Relaxed structures from a DFT study of the (32-53) twin boundary in WC-type WC

They can include metastable forms and reference structures, such as a clean host or a free molecule. Learned potentials proposed many of the starting structures, and made any amorphous part.

One form of the boundary (48 C and 48 W atoms), relaxed in r2SCAN:
96
Lattice="4.0651 0 0 0.8258 10.3844 0 0 0 24.2684" pbc="T T T"
C 2.522 9.956 0.218
W 0.612 4.106 0.288
C 1.599 6.027 0.732
W 3.728 0.176 0.777
C 0.661 2.097 1.166
W 3.633 6.647 1.321
W 2.693 2.718 1.738
C 4.616 8.555 1.727
C 3.697 4.65 2.183
W 2.566 9.166 2.285
C 2.729 0.697 2.653
W 1.667 5.268 2.781
W 0.699 1.303 3.199
C 2.643 7.163 3.266
C 1.721 3.262 3.578
W 0.62 7.777 3.832
C 1.54 9.725 4.118
W 3.763 3.855 4.212
W 3.522 10.263 4.71
C 0.71 5.778 4.762
C 3.764 1.854 5.001
W 2.724 6.365 5.361
W 1.773 2.499 5.557
C 3.651 8.303 5.744
C 2.882 4.372 6.095
W 0.352 0.683 6.649
C 4.353 9.146 6.689
W 0.844 4.755 6.757
W 2.322 8.557 7.418
C 0.53 2.684 7.489
C 1.41 6.627 7.788
W 2.47 2.164 8.134
C 1.434 0.175 8.413
W 3.306 5.991 8.457
C 2.398 4.119 9.015
W 4.267 9.941 8.974
C 3.271 8.01 9.315
W 0.36 3.513 9.506
C 3.432 1.551 9.935
W 1.248 7.408 9.9
C 4.322 5.516 10.366
W 1.385 0.951 10.481
C 1.2 9.41 10.844
W 2.303 4.888 10.977
C 1.321 2.964 11.396
W 3.239 8.809 11.414
C 2.245 6.905 11.822
W 3.359 2.352 11.969
C 2.368 0.428 12.352
W 4.279 6.278 12.422
C 3.292 4.358 12.866
W 1.163 10.209 12.911
C 4.23 8.287 13.3
W 1.258 3.738 13.455
C 0.275 1.83 13.861
W 2.198 7.667 13.872
C 1.194 5.734 14.317
W 2.324 1.218 14.419
C 2.162 9.688 14.787
W 3.224 5.116 14.915
W 4.192 9.081 15.334
C 2.248 3.222 15.4
C 3.17 7.122 15.712
W 4.271 2.607 15.966
C 3.351 0.66 16.252
W 1.128 6.529 16.346
W 1.369 0.121 16.844
C 4.181 4.606 16.896
C 1.127 8.53 17.135
W 2.167 4.019 17.495
W 3.118 7.885 17.691
C 1.239 2.081 17.878
C 2.009 6.013 18.229
C 0.538 1.239 18.823
W 4.539 9.702 18.783
W 4.047 5.629 18.891
W 2.569 1.827 19.552
C 4.361 7.701 19.623
C 3.481 3.757 19.922
W 2.421 8.22 20.268
C 3.457 10.209 20.547
W 1.585 4.394 20.591
W 0.623 0.443 21.109
C 2.493 6.265 21.149
C 1.62 2.375 21.449
W 4.531 6.872 21.641
W 3.643 2.977 22.034
C 1.459 8.834 22.069
C 0.569 4.868 22.5
W 3.506 9.433 22.615
C 3.691 0.974 22.978
W 2.588 5.497 23.111
W 1.652 1.575 23.548
C 3.57 7.42 23.53
C 2.646 3.479 23.956
W 1.532 8.032 24.103

One form of the boundary (48 C and 48 W atoms), relaxed in r2SCAN:
96
Lattice="4.0651 0 0 0.8258 10.3844 0 0 0 24.2998" pbc="T T T"
C 1.609 2.596 0.136
W 4.571 7.149 0.273
W 3.638 3.209 0.706
C 1.508 9.037 0.71
C 0.568 5.151 1.127
W 3.543 9.65 1.275
C 3.706 1.198 1.614
W 2.587 5.773 1.755
W 1.663 1.805 2.156
C 3.594 7.648 2.231
C 2.634 3.751 2.554
W 1.564 8.243 2.82
W 0.6 4.349 3.116
C 2.566 10.209 3.16
C 1.589 6.277 3.631
W 3.802 0.453 3.706
C 0.602 2.451 3.915
W 2.611 2.931 4.518
W 3.589 6.697 4.477
C 4.661 8.855 4.687
W 2.671 9.677 5.279
C 2.527 4.821 5.484
C 2.955 1.143 5.559
W 0.427 4.194 5.996
C 3.531 2.193 6.431
W 1.173 8.032 6.548
C 4.407 6.144 6.799
W 1.471 1.594 6.998
W 2.396 5.577 7.426
C 1.449 10.015 7.351
C 1.414 3.631 7.877
W 3.36 9.426 8.015
C 2.336 7.553 8.362
W 3.435 2.999 8.457
C 2.458 1.071 8.866
W 4.362 6.922 8.963
C 3.381 5.002 9.343
W 0.438 0.463 9.428
W 1.355 4.387 9.929
C 4.332 8.923 9.873
C 0.365 2.469 10.35
W 2.292 8.317 10.434
C 1.303 6.387 10.824
W 2.406 1.862 10.934
C 2.233 10.337 11.34
W 3.335 5.772 11.405
C 2.349 3.853 11.835
W 4.271 9.727 11.907
C 3.282 7.788 12.286
W 0.32 3.236 12.423
C 3.383 1.348 12.86
W 1.253 7.176 12.856
C 4.323 5.233 13.277
W 1.348 0.734 13.425
C 1.185 9.186 13.764
W 2.303 4.611 13.905
W 3.228 8.579 14.305
C 1.297 2.736 14.381
C 2.257 6.633 14.703
W 3.327 2.142 14.97
C 2.324 0.176 15.309
W 4.291 6.035 15.266
C 3.301 4.108 15.781
W 1.089 9.931 15.856
C 4.289 7.933 16.064
W 1.302 3.688 16.627
W 2.28 7.453 16.667
C 0.23 1.529 16.836
W 2.22 0.707 17.429
C 2.364 5.564 17.633
C 1.936 9.241 17.709
W 4.464 6.191 18.146
C 1.36 8.191 18.581
W 3.718 2.352 18.698
C 0.484 4.241 18.949
W 3.42 8.791 19.148
C 3.442 0.369 19.501
W 2.495 4.807 19.576
C 3.476 6.754 20.027
W 1.531 0.958 20.165
C 2.555 2.831 20.512
W 1.456 7.386 20.607
C 2.433 9.313 21.016
W 0.528 3.463 21.113
C 1.51 5.383 21.493
W 4.453 9.921 21.578
C 0.559 1.461 22.023
W 3.536 5.998 22.079
C 4.526 7.915 22.5
W 2.599 2.067 22.584
C 3.588 3.997 22.974
W 2.485 8.522 23.084
C 2.658 0.048 23.49
W 1.556 4.612 23.555
C 2.542 6.531 23.985
W 0.62 0.657 24.057

One form of the boundary (48 C and 48 W atoms), relaxed in r2SCAN:
96
Lattice="4.0651 0 0 0.8258 10.3844 0 0 0 24.3082" pbc="T T T"
W 2.947 6.055 0.027
C 3.93 7.981 0.424
W 2.002 2.138 0.534
C 3.009 4.049 0.952
W 1.892 8.592 0.999
C 2.052 0.139 1.415
W 0.981 4.665 1.527
C 1.966 6.587 1.904
W 4.068 0.756 2.017
C 1.035 2.642 2.474
W 3.991 7.205 2.474
C 0.88 9.132 2.861
W 3.077 3.256 3.026
C 4.091 5.186 3.425
W 2.883 9.762 3.46
C 3.095 1.304 3.878
W 2.095 5.77 3.972
C 2.955 7.819 4.296
W 1.034 1.823 4.559
W 0.918 8.251 4.834
C 2.169 3.763 4.95
C 1.656 10.198 5.301
W 4.227 4.5 5.511
C 1.325 6.341 5.828
W 3.026 9.07 6.318
W 2.859 2.656 6.736
C 1.97 7.264 6.742
C 2.216 0.729 7.171
W 4.007 6.614 7.34
C 3.15 4.645 7.62
W 0.143 0.191 7.656
C 3.98 8.641 8.204
W 1.013 4.042 8.271
C 4.08 2.14 8.607
W 1.922 8.011 8.773
W 2.073 1.531 9.217
C 0.944 6.055 9.159
C 1.887 10.016 9.615
W 2.989 5.452 9.708
C 2.005 3.538 10.13
W 3.928 9.397 10.221
C 2.929 7.468 10.635
W 4.037 2.928 10.701
C 3.052 1.012 11.104
W 0.902 6.856 11.213
C 3.972 4.938 11.613
W 1.02 0.398 11.685
C 0.856 8.858 12.108
W 1.944 4.329 12.181
C 0.961 2.403 12.578
W 2.889 8.247 12.688
C 1.882 6.335 13.106
W 2.999 1.793 13.153
C 2.839 10.245 13.569
W 3.91 5.72 13.681
C 2.925 3.797 14.058
W 0.823 9.628 14.172
W 0.9 3.18 14.628
C 3.856 7.742 14.628
C 4.011 1.252 15.015
W 1.813 7.128 15.18
W 2.008 0.622 15.615
C 0.8 5.199 15.579
C 1.796 9.08 16.032
W 2.796 4.615 16.126
C 1.936 2.565 16.45
W 3.857 8.562 16.713
W 3.973 2.133 16.988
C 2.722 6.621 17.104
C 3.235 0.187 17.455
W 0.664 5.885 17.665
C 3.566 4.043 17.982
W 1.864 1.314 18.472
C 2.921 3.121 18.896
W 2.032 7.728 18.89
C 2.675 9.656 19.325
W 0.883 3.77 19.494
C 1.741 5.739 19.774
W 4.748 10.194 19.81
C 0.911 1.744 20.358
W 3.878 6.343 20.425
C 0.81 8.244 20.761
W 2.968 2.373 20.927
C 3.947 4.33 21.313
W 2.817 8.853 21.371
C 3.004 0.368 21.769
W 1.902 4.933 21.863
C 2.886 6.847 22.284
W 0.963 0.988 22.375
C 1.962 2.917 22.789
W 0.854 7.457 22.855
C 1.839 9.372 23.258
W 3.989 3.528 23.367
C 0.919 5.447 23.767
W 3.871 9.986 23.84
C 4.035 1.527 24.262

One form of the boundary (98 C and 98 W atoms), relaxed in r2SCAN:
196
Lattice="8.1301 0 0 -3.2392 10.3844 0 0 0 25.0373" pbc="T T T"
C -0.41 2.806 0.22
C 3.654 2.805 0.204
W -1.505 7.381 0.301
W 2.566 7.38 0.3
C -0.502 9.29 0.723
C 3.564 9.287 0.723
W 1.615 3.42 0.786
W 5.679 3.416 0.773
C -1.463 5.359 1.176
C 2.613 5.363 1.183
W -2.538 9.902 1.305
W 1.534 9.906 1.305
C 1.68 1.418 1.71
C 5.759 1.417 1.721
W 0.573 5.98 1.742
W 4.641 5.982 1.762
C 1.584 7.903 2.189
C 5.641 7.909 2.202
W -0.352 2.035 2.303
W 3.697 2.023 2.259
C 4.682 3.947 2.628
C 0.612 3.945 2.672
W -0.444 8.529 2.792
W 3.62 8.523 2.796
W -1.414 4.553 3.181
W 2.632 4.552 3.201
C 3.778 0.036 3.26
C 7.856 0.035 3.259
C -0.413 6.534 3.56
C 3.648 6.514 3.641
W 1.768 0.649 3.829
W 5.825 0.633 3.826
C 2.7 2.6 4.06
C 6.793 2.616 4.144
W 1.633 7.119 4.193
W 5.686 7.139 4.252
W 4.676 3.138 4.648
W 0.676 3.194 4.801
C -1.363 9.017 4.762
C 2.654 9.011 4.766
C 1.603 5.15 4.999
C 5.7 5.119 4.95
W 4.662 9.681 5.349
W 0.633 9.623 5.393
W -0.394 5.767 5.503
W 3.616 5.563 5.581
C 4.799 1.186 5.686
C 0.833 1.206 5.754
C 4.916 7.76 6.225
C 5.47 2.016 6.646
W 6.38 3.899 6.567
C 1.456 2.019 6.746
W 2.878 7.967 6.737
W -1.055 7.881 6.768
W 3.455 1.419 7.341
W 7.564 1.401 7.347
C -1.586 5.853 7.421
C 2.513 5.97 7.397
C -0.628 9.89 7.641
C 3.373 9.864 7.695
W 0.402 5.309 7.954
W 4.418 5.322 8.054
C -0.624 3.386 8.316
W -2.845 9.16 8.315
C 3.466 3.398 8.404
W 1.249 9.258 8.353
W 1.411 2.774 8.835
C 0.285 7.344 8.767
W 5.428 2.768 8.9
C 4.39 7.308 8.932
C 0.388 0.83 9.216
C 4.438 0.855 9.232
W -1.707 6.705 9.384
W 2.343 6.726 9.368
W 2.42 0.228 9.796
W 6.499 0.239 9.803
C 5.438 4.746 9.846
C 1.376 4.755 9.806
C -1.803 8.722 10.241
C 2.261 8.73 10.264
W -0.67 4.148 10.372
W 3.375 4.142 10.389
C 2.37 2.221 10.75
C 6.443 2.229 10.759
W 0.239 8.107 10.837
W 4.301 8.106 10.863
W 0.35 1.622 11.319
W 4.408 1.614 11.335
C -0.734 6.173 11.254
C 3.328 6.178 11.269
C 0.172 10.106 11.737
C 4.249 10.117 11.738
W 1.297 5.558 11.836
W 5.361 5.557 11.844
C 0.304 3.621 12.242
C 4.369 3.612 12.248
W -1.851 9.491 12.325
W 2.216 9.497 12.319
C 1.237 7.579 12.723
C 5.301 7.578 12.739
W 2.325 3.005 12.818
W 6.396 3.003 12.819
C 1.327 1.097 13.241
C 5.393 1.095 13.242
W -0.788 6.968 13.292
W 3.276 6.965 13.305
C 2.278 5.021 13.701
C 6.354 5.025 13.695
W 3.357 0.479 13.824
W 7.429 0.482 13.824
C -0.868 8.967 14.239
C 3.211 8.966 14.228
W 0.25 4.403 14.281
W 4.318 4.405 14.261
C -0.75 2.475 14.721
C 3.307 2.481 14.708
W 5.242 8.35 14.822
W 1.194 8.361 14.778
C 0.209 6.437 15.146
C 4.279 6.439 15.191
W 1.271 1.861 15.315
W 5.334 1.855 15.311
W 2.259 5.832 15.72
W 6.305 5.831 15.7
C -2.965 10.349 15.777
C 1.113 10.349 15.779
C 5.304 3.85 16.078
C 1.243 3.87 16.16
W 3.123 9.736 16.348
W -0.934 9.752 16.344
C 2.191 7.784 16.579
W 3.258 3.265 16.711
C -1.902 7.768 16.663
W -0.795 3.246 16.771
W 0.215 7.246 17.167
C 2.236 1.373 17.285
C 6.254 1.367 17.281
W 4.215 7.19 17.32
C 3.288 5.235 17.517
C -0.809 5.265 17.469
W 0.229 0.704 17.868
W 4.258 0.761 17.912
W 5.285 4.617 18.021
W 1.275 4.822 18.1
C 0.092 9.198 18.204
C 4.058 9.179 18.272
C -0.025 2.625 18.744
W -1.489 6.486 19.086
C -0.579 8.368 19.165
W 2.013 2.417 19.256
W 5.946 2.504 19.287
C 3.435 8.365 19.265
C 2.378 4.414 19.916
C 6.476 4.532 19.94
W -2.673 8.984 19.866
W 1.436 8.966 19.859
C 1.518 0.521 20.214
C 5.519 0.494 20.16
W 4.489 5.075 20.473
W 0.473 5.063 20.573
W 7.736 1.225 20.834
C 5.515 6.998 20.835
W 3.642 1.126 20.872
C 1.425 6.986 20.922
C 4.606 3.04 21.285
W -0.537 7.617 21.418
W 3.48 7.61 21.353
C 0.501 3.076 21.451
C 4.503 9.555 21.735
C 0.453 9.53 21.751
W 2.547 3.659 21.886
W 6.598 3.679 21.903
C 3.515 5.63 22.324
W -1.608 10.146 22.322
W 2.471 10.156 22.314
C -0.547 5.638 22.365
C 2.63 1.654 22.782
C 6.694 1.662 22.759
W 1.516 6.242 22.907
W 5.561 6.237 22.891
C -1.552 8.155 23.277
C 2.521 8.163 23.269
W 0.59 2.278 23.381
W 4.652 2.277 23.356
C 1.563 4.206 23.788
C 5.624 4.212 23.773
W 4.541 8.763 23.838
W 0.483 8.771 23.854
C 0.642 0.267 24.257
C 4.719 0.279 24.256
W -0.47 4.827 24.362
W 3.594 4.826 24.355
W 2.675 0.887 24.838
W 6.742 0.893 24.843
C 0.522 6.772 24.767
C 4.587 6.763 24.761

The cleaved cell (48 C and 48 W atoms), relaxed in r2SCAN:
96
Lattice="4.0651 0 0 0.8258 10.3844 0 0 0 37.2684" pbc="T T F"
W 0.287 0.702 6.862
C 4.323 9.271 7.091
W 1.297 4.659 7.355
C 0.453 2.736 7.586
W 2.293 8.584 7.677
C 1.414 6.629 8.1
W 2.455 2.103 8.165
C 1.405 0.191 8.553
W 3.397 6.015 8.664
C 2.372 4.127 9.041
W 4.287 9.944 9.157
C 3.283 8.041 9.537
W 0.348 3.479 9.658
C 3.398 1.579 10.066
W 1.278 7.412 10.126
W 1.372 0.961 10.645
C 4.341 5.498 10.559
C 1.22 9.43 11.037
W 2.316 4.876 11.141
C 1.323 2.967 11.55
W 3.249 8.811 11.612
C 2.26 6.88 12.017
W 3.353 2.355 12.128
C 2.372 0.432 12.523
W 4.29 6.263 12.606
C 3.295 4.346 13.037
W 1.171 10.21 13.09
C 4.242 8.281 13.484
W 1.262 3.732 13.625
C 0.277 1.831 14.03
W 2.207 7.66 14.058
C 1.201 5.726 14.497
W 2.329 1.218 14.593
C 2.169 9.687 14.966
W 3.229 5.11 15.092
W 4.201 9.079 15.513
C 2.252 3.218 15.573
C 3.177 7.115 15.893
W 0.21 2.605 16.139
C 3.356 0.659 16.425
W 1.134 6.525 16.526
W 1.376 0.121 17.021
C 4.186 4.602 17.071
C 1.134 8.527 17.314
W 2.171 4.016 17.67
W 3.125 7.883 17.87
C 1.247 2.079 18.054
C 2.014 6.008 18.408
C 0.544 1.238 18.999
W 4.547 9.7 18.961
W 4.051 5.624 19.069
W 2.574 1.826 19.73
C 4.368 7.699 19.8
C 3.489 3.753 20.104
W 2.428 8.221 20.444
C 3.464 10.21 20.725
W 1.591 4.388 20.769
W 0.63 0.444 21.289
C 2.5 6.262 21.321
C 1.626 2.372 21.632
W 4.537 6.868 21.813
W 3.649 2.973 22.216
C 1.465 8.837 22.245
C 0.575 4.863 22.679
W 3.513 9.439 22.792
C 3.698 0.977 23.164
W 2.593 5.49 23.284
W 1.659 1.58 23.738
C 3.572 7.423 23.695
C 2.654 3.474 24.147
W 1.536 8.037 24.27
W 0.619 4.094 24.74
C 2.531 9.968 24.663
W 3.735 0.191 25.233
C 1.602 6.022 25.156
C 0.672 2.096 25.649
W 3.632 6.638 25.735
W 2.705 2.706 26.222
C 4.623 8.57 26.152
C 3.701 4.629 26.638
W 2.57 9.192 26.713
C 2.747 0.707 27.139
W 1.66 5.256 27.208
C 2.652 7.166 27.615
W 0.707 1.314 27.722
C 1.729 3.238 28.118
W 4.66 7.808 28.208
C 1.597 9.741 28.548
W 3.75 3.875 28.699
C 0.645 5.863 29.007
W 3.604 10.25 29.169
C 3.771 1.885 29.616
W 2.769 6.373 29.639
C 3.272 8.319 29.884
W 1.859 2.556 30.101
C 2.406 4.394 30.407

The cleaved cell (48 C and 48 W atoms), relaxed in r2SCAN:
96
Lattice="4.0651 0 0 0.8258 10.3844 0 0 0 37.2684" pbc="T T F"
C 3.339 4.851 6.996
W 0.297 0.692 7.121
C 4.315 9.247 7.355
W 1.377 4.681 7.482
C 0.488 2.681 7.894
W 2.273 8.57 7.932
W 2.45 2.103 8.435
C 1.378 6.593 8.403
C 1.396 0.171 8.814
W 3.353 5.984 8.908
C 2.357 4.108 9.345
W 4.276 9.926 9.413
C 3.261 8.025 9.795
W 0.346 3.48 9.915
C 3.391 1.568 10.322
W 1.254 7.398 10.386
C 4.332 5.49 10.811
W 1.365 0.951 10.901
C 1.21 9.423 11.296
W 2.302 4.869 11.397
C 1.313 2.956 11.815
W 3.232 8.803 11.868
C 2.246 6.874 12.279
W 3.343 2.345 12.385
C 2.359 0.424 12.782
W 4.276 6.257 12.864
C 3.283 4.339 13.295
W 1.158 10.203 13.347
C 4.227 8.275 13.743
W 1.25 3.724 13.882
C 0.265 1.823 14.288
W 2.192 7.654 14.316
C 1.187 5.719 14.755
W 2.317 1.211 14.851
C 2.156 9.68 15.224
W 3.216 5.103 15.349
C 2.24 3.211 15.831
W 4.187 9.073 15.771
C 3.164 7.11 16.152
W 4.264 2.598 16.397
C 3.344 0.653 16.685
W 1.12 6.518 16.784
W 1.363 0.115 17.277
C 4.174 4.596 17.329
C 1.12 8.521 17.572
W 2.159 4.011 17.927
W 3.111 7.879 18.129
C 1.237 2.073 18.312
C 2.003 6.001 18.666
W 4.535 9.698 19.216
C 0.533 1.237 19.258
W 4.039 5.621 19.326
W 2.567 1.827 19.989
C 4.358 7.697 20.057
C 3.48 3.753 20.362
W 2.418 8.223 20.702
W 1.582 4.391 21.027
C 3.455 10.211 20.982
W 0.621 0.446 21.545
C 2.489 6.264 21.581
C 1.617 2.374 21.889
W 4.528 6.87 22.071
W 3.64 2.977 22.473
C 1.455 8.838 22.502
C 0.565 4.866 22.938
W 3.503 9.441 23.049
C 3.688 0.979 23.419
W 2.584 5.494 23.543
W 1.651 1.584 23.993
C 3.564 7.423 23.956
C 2.643 3.479 24.403
W 1.528 8.037 24.529
C 2.518 9.97 24.918
W 0.609 4.099 24.997
C 1.594 6.02 25.426
W 3.726 0.191 25.485
C 0.666 2.103 25.899
W 3.628 6.634 25.998
C 4.613 8.568 26.411
W 2.694 2.719 26.474
C 3.685 4.625 26.896
W 2.563 9.193 26.966
C 2.735 0.701 27.391
W 1.646 5.258 27.487
C 2.639 7.169 27.883
W 0.707 1.318 27.952
C 1.728 3.242 28.411
W 4.662 7.811 28.471
C 1.582 9.754 28.816
W 3.748 3.86 28.939
C 0.623 5.821 29.34
W 3.583 10.32 29.425
C 3.81 1.919 29.893
W 2.782 6.455 29.868
C 3.269 8.348 30.118
W 1.775 2.342 30.272
